Relaxed surfaces of Bi2S3 (Pnma)

Miller indices refer to the conventional cell with roughly a = 11.3 Å, b = 4.0 Å, c = 11.1 Å. A slab's termination, or an adsorbate's site, needn't be the most stable one. Unless it was free, the lattice is the bulk crystal's, which may come from another functional.

A (100) slab (8 Bi and 12 S atoms), relaxed in r2SCAN+rVV10:
20
Lattice="3.9871 0 0 0 11.0764 0 0 0 25.0049" pbc="T T F"
S 2.99 9.014 7.13
Bi 0.997 10.639 7.891
S 0.997 6.09 8.099
S 2.99 1.519 9.092
Bi 2.99 7.313 9.303
Bi 0.997 3.605 9.896
S 0.997 9.675 10.239
S 2.99 4.967 11.074
Bi 2.99 0.386 11.46
S 0.997 2.176 12.126
S 2.99 7.715 12.879
Bi 0.997 5.924 13.545
S 0.997 10.505 13.93
S 2.99 4.137 14.766
Bi 2.99 9.143 15.109
Bi 0.997 1.775 15.702
S 0.997 7.057 15.913
S 2.99 0.551 16.906
Bi 2.99 5.101 17.113
S 0.997 3.476 17.875

A (101) slab (32 Bi and 48 S atoms), relaxed in r2SCAN+rVV10:
80
Lattice="7.9741 0 0 0 15.8669 0 0 0 31.3422" pbc="T T F"
S 1.008 15.328 8.336
S 4.995 15.328 8.336
S 3.001 3.516 8.464
S 6.988 3.516 8.464
S 3.001 7.088 8.936
S 6.988 7.088 8.936
Bi 1.008 8.751 9.324
Bi 4.995 8.751 9.324
Bi 3.001 0.822 9.447
Bi 6.988 0.822 9.447
Bi 1.008 4.455 10.002
Bi 4.995 4.455 10.002
S 3.001 11.025 10.243
S 6.988 11.025 10.243
Bi 1.008 13.178 10.6
Bi 4.995 13.178 10.6
S 1.008 2.175 11.285
S 4.995 2.175 11.285
S 3.001 14.771 11.561
S 6.988 14.771 11.561
S 1.008 8.372 11.87
S 4.995 8.372 11.87
S 3.001 5.05 12.362
S 6.988 5.05 12.362
Bi 3.001 10.134 12.709
Bi 6.988 10.134 12.709
S 1.008 12.215 13.083
S 4.995 12.215 13.083
Bi 3.001 2.653 13.321
Bi 6.988 2.653 13.321
S 1.008 0.091 14.246
S 4.995 0.091 14.246
Bi 3.001 14.155 14.304
Bi 6.988 14.155 14.304
Bi 1.008 6.046 14.397
Bi 4.995 6.046 14.397
S 1.008 3.417 15.069
S 4.995 3.417 15.069
S 1.008 8.93 15.077
S 4.995 8.93 15.077
S 3.001 6.116 16.223
S 6.988 6.116 16.223
S 3.001 11.629 16.231
S 6.988 11.629 16.231
Bi 3.001 9 16.903
Bi 6.988 9 16.903
Bi 1.008 0.891 16.996
Bi 4.995 0.891 16.996
S 3.001 14.955 17.054
S 6.988 14.955 17.054
Bi 1.008 12.393 17.979
Bi 4.995 12.393 17.979
S 3.001 2.831 18.217
S 6.988 2.831 18.217
Bi 1.008 4.912 18.591
Bi 4.995 4.912 18.591
S 1.008 9.996 18.938
S 4.995 9.996 18.938
S 3.001 6.673 19.43
S 6.988 6.673 19.43
S 1.008 0.275 19.739
S 4.995 0.275 19.739
S 3.001 12.871 20.015
S 6.988 12.871 20.015
Bi 3.001 1.867 20.7
Bi 6.988 1.867 20.7
S 1.008 4.02 21.057
S 4.995 4.02 21.057
Bi 3.001 10.59 21.298
Bi 6.988 10.59 21.298
Bi 1.008 14.223 21.853
Bi 4.995 14.223 21.853
Bi 3.001 6.294 21.975
Bi 6.988 6.294 21.975
S 1.008 7.958 22.364
S 4.995 7.958 22.364
S 1.008 11.529 22.836
S 4.995 11.529 22.836
S 3.001 15.585 22.964
S 6.988 15.585 22.964
